Relaxed structures from a DFT study of self-trapped holes (a peroxide at charge +2) in amorphous In-Zn oxide (In:Zn = 1:5)

They can include metastable forms and reference structures, such as a clean host or a free molecule. Learned potentials proposed many of the starting structures, and made any amorphous part.

A periodic cell (In12O78Zn60, charge +2), relaxed in r2SCAN:
150
Lattice="12.3083 0 0 0 12.3083 0 0 0 12.3083" pbc="T T T"
O 5.623 7.003 0.014
O 2.865 4.956 0.074
Zn 7.542 6.183 0.2
Zn 6.165 0 0.329
O 0.445 0.286 0.254
O 9.56 5.475 0.348
Zn 8.562 10.998 0.326
Zn 6.317 2.851 0.589
O 0.389 6.947 0.894
Zn 9.323 1.862 0.957
O 3.141 8.109 1.031
Zn 3.249 10.146 0.998
Zn 11.22 11.644 0.998
O 3.107 1.413 1.093
O 4.95 3.951 1.35
O 4.925 10.958 1.324
Zn 3.103 3.349 1.426
In 0.685 8.906 1.542
In 2.273 6.168 1.649
O 7.888 2.843 1.734
Zn 4.971 7.626 1.728
Zn 1.48 0.526 1.843
In 11.075 6.009 1.81
O 9.856 7.864 1.855
Zn 8.666 4.528 1.974
O 10.369 0.745 2.15
O 6.033 0.945 2.124
O 8.368 10.652 2.244
O 7.33 5.873 2.343
O 11.723 10.288 2.374
Zn 6.461 10.447 2.43
O 1.788 4.289 2.452
O 2.487 11.221 2.553
In 4.235 0.185 2.692
O 10.424 4.081 2.663
Zn 5.564 4.96 2.874
Zn 8.002 7.614 2.879
O 6.232 8.546 2.882
O 4.097 6.312 2.958
Zn 11.267 2.248 3.093
Zn 9.939 9.481 3.051
Zn 6.972 2.143 3.314
Zn 9.108 12.121 3.301
O 1.538 8.322 3.381
O 0.477 0.966 3.461
O 12.033 5.884 3.736
Zn 12.02 11.438 3.975
Zn 2.211 10.071 4.114
O 5.842 3.478 4.211
Zn 1.375 4.627 4.243
Zn 3.155 7.279 4.327
O 5.681 11.107 4.347
O 8.16 1.045 4.429
Zn 10.674 4.707 4.532
O 8.81 8.459 4.504
O 10.223 10.994 4.505
Zn 5.622 9.082 4.633
O 3.611 0.856 4.713
Zn 0.395 7.383 4.68
O 10.977 2.792 4.98
O 3.637 9.066 4.967
In 1.59 1.079 5.247
Zn 4.575 2.442 5.446
O 2 6.143 5.398
O 1.143 11.211 5.364
Zn 7.054 12.098 5.367
O 1.617 3.202 5.523
Zn 9.412 1.899 5.635
Zn 6.439 4.285 5.835
Zn 8.447 7.099 5.752
O 11.774 8.601 5.786
Zn 4.482 11.719 5.816
O 10.015 5.785 5.973
In 9.803 9.763 6.138
O 5.737 1.042 6.423
Zn 12.24 2.983 6.459
O 8.116 3.157 6.468
O 5.81 8.516 6.47
O 7.261 5.822 6.565
O 7.96 10.894 6.62
O 4.542 3.971 6.686
Zn 2.869 5.065 6.796
Zn 0.611 9.844 6.816
Zn 3.797 8.784 6.879
Zn 11.025 7.217 6.958
O 10.093 0.895 7.203
O 0.82 1.286 7.293
Zn 5.873 6.847 7.429
O 9.252 8.056 7.399
In 9.051 4.702 7.489
Zn 6.983 2.066 7.558
Zn 6.53 9.91 7.574
O 4.644 10.93 7.628
O 3.721 6.869 7.665
O 11.203 10.434 7.691
Zn 11.833 12.227 7.677
O 10.999 3.704 7.789
O 2.174 9.361 7.908
Zn 8.73 12.059 7.939
O 0.053 6.787 8.198
Zn 5.019 0.443 8.329
Zn 1.857 7.463 8.346
O 1.836 4.223 8.374
Zn 12.296 4.894 8.51
Zn 1.921 2.216 8.642
Zn 10.376 2.108 8.656
Zn 4.592 3.633 8.661
O 6.937 0.503 8.935
O 6.517 3.382 8.907
O 3.834 1.801 8.989
Zn 3.411 10.325 9.216
O 6.403 6.812 9.316
O 7.22 9.424 9.287
O 9.012 5.525 9.409
In 8.658 7.723 9.406
Zn 4.345 6.817 9.576
O 9.318 11.573 9.69
O 12.185 11.915 9.739
Zn 6.999 5.029 9.832
Zn 10.738 10.275 9.891
O 11.566 0.941 10.047
O 9.052 2.601 9.958
O 4.149 4.949 10.045
Zn 7.447 11.225 10.082
O 4.182 8.728 10.225
Zn 7.106 2.076 10.314
O 1.773 6.977 10.29
Zn 12.056 7.035 10.28
O 10.634 8.321 10.332
In 1.999 4.763 10.535
O 12.016 5.022 10.497
O 3.041 11.708 10.515
O 1.785 2.531 10.719
Zn 9.698 0.843 10.844
In 10.046 4.289 11.008
In 6.183 8.644 11.053
In 3.534 1.336 11.168
Zn 1.235 11.455 11.181
Zn 2.658 8.246 11.431
O 5.605 1.56 11.527
O 8.137 7.815 11.493
Zn 0.155 1.994 11.62
O 6.879 4.476 11.668
O 6.805 10.588 11.775
Zn 4.878 5.119 11.977
O 8.257 0.61 12.12
O 10.733 2.603 12.102
O 10.324 10.418 12.08
O 1.582 9.809 12.16
Zn 9.831 8.477 12.256

A periodic cell (In12O78Zn60, charge +2), relaxed in HSE06:
150
Lattice="12.3083 0 0 0 12.3083 0 0 0 12.3083" pbc="T T T"
O 5.612 7.022 0
O 2.854 4.958 0.06
Zn 7.529 6.189 0.195
Zn 6.145 -0.001 0.328
O 0.437 0.281 0.255
O 9.58 5.475 0.337
Zn 8.545 11.009 0.335
Zn 6.304 2.854 0.593
O 0.391 6.948 0.926
Zn 9.309 1.855 0.952
O 3.133 8.109 1.04
Zn 3.252 10.143 1.017
Zn 11.22 11.632 1.005
O 3.096 1.415 1.09
O 4.939 3.958 1.342
O 4.925 10.967 1.338
Zn 3.096 3.354 1.415
In 2.278 6.161 1.631
In 0.699 8.898 1.551
O 7.88 2.843 1.732
Zn 4.973 7.623 1.727
Zn 1.473 0.522 1.842
In 11.074 6.013 1.818
Zn 8.666 4.528 1.941
O 9.855 7.854 1.854
O 10.362 0.747 2.145
O 6.018 0.948 2.131
O 8.361 10.657 2.248
O 7.331 5.878 2.326
O 1.792 4.304 2.443
O 11.733 10.272 2.368
Zn 6.453 10.456 2.461
O 2.498 11.232 2.558
In 4.222 0.205 2.672
O 10.417 4.101 2.656
Zn 5.565 4.955 2.866
O 4.09 6.308 2.941
Zn 7.994 7.618 2.879
O 6.226 8.548 2.889
Zn 9.937 9.476 3.045
Zn 11.258 2.249 3.093
Zn 6.976 2.139 3.314
Zn 9.12 12.116 3.307
O 1.537 8.336 3.386
O 0.472 0.96 3.463
O 12.028 5.883 3.736
Zn 12.023 11.427 3.97
Zn 2.224 10.072 4.116
O 5.851 3.484 4.215
Zn 1.386 4.624 4.237
Zn 3.15 7.279 4.307
O 8.163 1.04 4.432
O 5.702 11.099 4.372
Zn 10.672 4.714 4.529
O 8.814 8.451 4.506
O 10.229 10.98 4.503
Zn 5.622 9.084 4.646
O 3.61 0.856 4.703
Zn 0.404 7.376 4.676
O 10.958 2.798 4.97
O 3.641 9.055 4.967
In 1.594 1.07 5.231
Zn 4.581 2.446 5.438
O 2.013 6.135 5.388
O 1.149 11.213 5.356
Zn 7.068 12.097 5.383
O 1.603 3.176 5.496
Zn 9.402 1.908 5.642
Zn 6.441 4.281 5.849
Zn 8.471 7.099 5.768
O 11.776 8.589 5.788
Zn 4.495 11.733 5.813
O 10.024 5.787 5.984
In 9.811 9.755 6.13
O 5.742 1.049 6.426
Zn 12.232 2.957 6.441
O 8.12 3.166 6.492
O 5.807 8.519 6.484
O 7.269 5.822 6.56
O 7.978 10.886 6.627
O 4.546 3.97 6.69
Zn 2.887 5.087 6.805
Zn 0.607 9.848 6.806
Zn 3.792 8.773 6.876
Zn 11.027 7.228 6.976
O 10.086 0.906 7.211
O 0.827 1.277 7.275
Zn 5.894 6.853 7.43
O 9.257 8.065 7.412
In 9.063 4.712 7.484
Zn 6.99 2.068 7.573
Zn 6.534 9.913 7.577
O 4.646 10.941 7.632
O 3.717 6.872 7.675
O 11.198 10.444 7.665
Zn 11.823 12.237 7.681
O 11.008 3.711 7.775
O 2.173 9.364 7.906
Zn 8.755 12.037 7.947
O 0.058 6.782 8.205
Zn 5.029 0.447 8.328
O 1.842 4.222 8.375
Zn 1.856 7.478 8.369
Zn 12.303 4.889 8.512
Zn 10.371 2.129 8.65
Zn 1.926 2.217 8.631
Zn 4.59 3.627 8.668
O 6.946 0.498 8.934
O 6.508 3.372 8.921
O 3.831 1.795 8.99
Zn 3.416 10.33 9.212
O 6.407 6.806 9.313
O 7.224 9.419 9.291
O 9.016 5.523 9.397
In 8.655 7.717 9.409
Zn 4.358 6.819 9.574
O 9.319 11.575 9.703
O 12.17 11.924 9.747
Zn 7.011 5.019 9.832
Zn 10.726 10.274 9.921
O 11.575 0.921 10.034
O 9.057 2.616 9.957
O 4.143 4.953 10.044
Zn 7.452 11.222 10.089
O 4.186 8.732 10.23
Zn 7.101 2.062 10.317
O 1.771 6.974 10.302
Zn 12.051 7.023 10.27
O 10.625 8.314 10.329
In 2.005 4.764 10.525
O 12.014 5.01 10.494
O 3.03 11.719 10.512
O 1.79 2.535 10.72
Zn 9.697 0.859 10.837
In 10.055 4.286 11.012
In 6.187 8.648 11.046
In 3.524 1.337 11.157
Zn 1.235 11.452 11.191
Zn 2.661 8.249 11.436
O 5.582 1.557 11.53
O 8.129 7.812 11.482
Zn 0.151 1.982 11.611
O 6.874 4.482 11.671
O 6.793 10.585 11.773
Zn 4.877 5.124 11.972
O 8.243 0.616 12.103
O 10.721 2.591 12.086
O 10.302 10.414 12.092
O 1.581 9.806 12.175
Zn 9.82 8.469 12.255

A periodic cell (In12O78Zn60, charge +1, net moment 1 μB), relaxed in HSE06:
150
Lattice="12.3083 0 0 0 12.3083 0 0 0 12.3083" pbc="T T T"
O 2.825 4.954 0.049
Zn 9.772 8.265 0.03
O 0.401 0.255 0.162
Zn 7.452 6.186 0.201
Zn 8.514 10.958 0.294
Zn 6.136 12.297 0.282
O 9.597 5.533 0.356
Zn 6.285 2.858 0.619
Zn 9.354 1.866 0.852
O 0.393 6.927 0.97
Zn 11.212 11.634 1.012
O 3.059 1.43 1.066
O 3.15 8.076 1.09
Zn 3.29 10.112 1.08
O 4.908 3.971 1.339
Zn 3.062 3.357 1.405
O 4.943 10.975 1.362
In 2.298 6.149 1.65
In 0.703 8.874 1.592
O 7.911 2.834 1.687
Zn 1.426 0.536 1.777
Zn 4.994 7.605 1.756
Zn 8.657 4.535 1.921
In 11.1 5.981 1.887
O 9.858 7.808 1.942
O 10.37 0.763 2.112
O 5.997 0.996 2.075
O 8.338 10.655 2.216
O 7.303 5.878 2.304
O 11.778 10.291 2.363
O 1.793 4.315 2.476
Zn 6.447 10.475 2.509
O 2.501 11.272 2.539
In 4.199 0.266 2.63
O 10.382 4.131 2.72
Zn 5.535 4.946 2.878
Zn 7.989 7.597 2.905
O 6.232 8.546 2.907
O 4.091 6.307 2.98
Zn 9.929 9.521 2.953
Zn 11.245 2.265 3.074
Zn 9.081 12.155 3.228
Zn 6.961 2.167 3.283
O 0.481 0.995 3.426
O 1.528 8.347 3.436
O 12.029 5.887 3.817
Zn 12.012 11.48 3.954
Zn 2.254 10.099 4.093
O 5.829 3.493 4.196
Zn 1.377 4.633 4.277
Zn 3.152 7.299 4.332
O 8.135 1.052 4.367
O 10.205 10.99 4.375
O 5.79 11.103 4.405
O 8.796 8.461 4.503
Zn 10.656 4.714 4.599
O 3.645 0.879 4.697
Zn 0.406 7.398 4.748
Zn 5.645 9.101 4.667
O 10.938 2.766 4.976
O 3.658 9.078 4.956
In 1.61 1.075 5.217
O 1.187 11.254 5.282
O 2.011 6.158 5.412
Zn 4.659 2.432 5.475
O 1.546 3.158 5.501
Zn 7.165 12.109 5.453
Zn 9.284 2.037 5.569
Zn 8.432 7.16 5.811
Zn 4.575 11.785 5.805
Zn 6.38 4.341 5.86
O 11.781 8.646 5.859
O 9.998 5.855 5.997
In 9.827 9.737 5.98
O 8.02 3.35 6.328
O 5.827 1.062 6.454
Zn 12.198 2.895 6.467
O 5.796 8.579 6.51
O 7.201 5.923 6.561
O 8.065 10.862 6.639
O 4.514 4.006 6.675
Zn 2.896 5.156 6.846
Zn 0.562 10.047 6.766
Zn 3.785 8.882 6.883
Zn 11.009 7.257 7.022
O 0.882 1.263 7.31
O 11.136 10.95 7.279
O 9.26 1.25 7.363
O 9.284 8.14 7.438
In 8.981 4.757 7.454
Zn 5.852 6.927 7.47
Zn 7.337 1.916 7.607
Zn 6.589 9.967 7.567
O 4.648 10.963 7.621
O 10.959 3.76 7.712
O 3.688 6.952 7.689
O 2.122 9.456 7.882
Zn 9.343 11.734 7.864
O 0.056 6.816 8.23
Zn 5.074 0.497 8.324
O 1.816 4.282 8.35
Zn 12.107 12.297 8.303
Zn 1.829 7.576 8.379
Zn 12.267 4.907 8.476
Zn 1.977 2.299 8.578
Zn 4.695 3.624 8.63
Zn 10.268 2.247 8.662
O 6.611 3.376 8.827
O 3.853 1.842 8.967
O 6.846 0.509 9.099
Zn 3.424 10.374 9.202
O 6.372 6.797 9.345
O 7.212 9.389 9.285
O 9.007 5.547 9.38
In 8.629 7.714 9.42
Zn 4.323 6.813 9.587
O 9.41 11.38 9.739
O 11.454 1.117 9.767
Zn 7.03 5.003 9.823
O 0.138 10.964 9.777
O 4.136 4.928 10.018
Zn 7.47 11.233 9.993
O 9.017 2.674 10.12
O 4.159 8.752 10.226
Zn 7.072 2.099 10.319
O 1.79 6.987 10.308
Zn 12.077 6.984 10.302
Zn 10.752 10.118 10.332
O 10.583 8.165 10.441
In 1.995 4.751 10.502
O 12.029 4.992 10.467
O 3.083 11.745 10.529
Zn 9.698 0.793 10.696
O 1.788 2.535 10.667
In 6.155 8.666 11.036
In 3.53 1.38 11.119
In 10.082 4.297 11.066
Zn 1.337 11.379 11.261
Zn 0.07 1.922 11.404
O 8.069 7.8 11.504
Zn 2.691 8.23 11.476
O 5.57 1.593 11.556
O 6.826 4.497 11.668
O 6.778 10.605 11.717
Zn 4.848 5.117 11.953
O 8.348 0.557 12.069
O 10.845 2.715 12.215
O 5.552 7.034 12.3
O 1.646 9.764 12.261
O 10.287 10.26 12.262
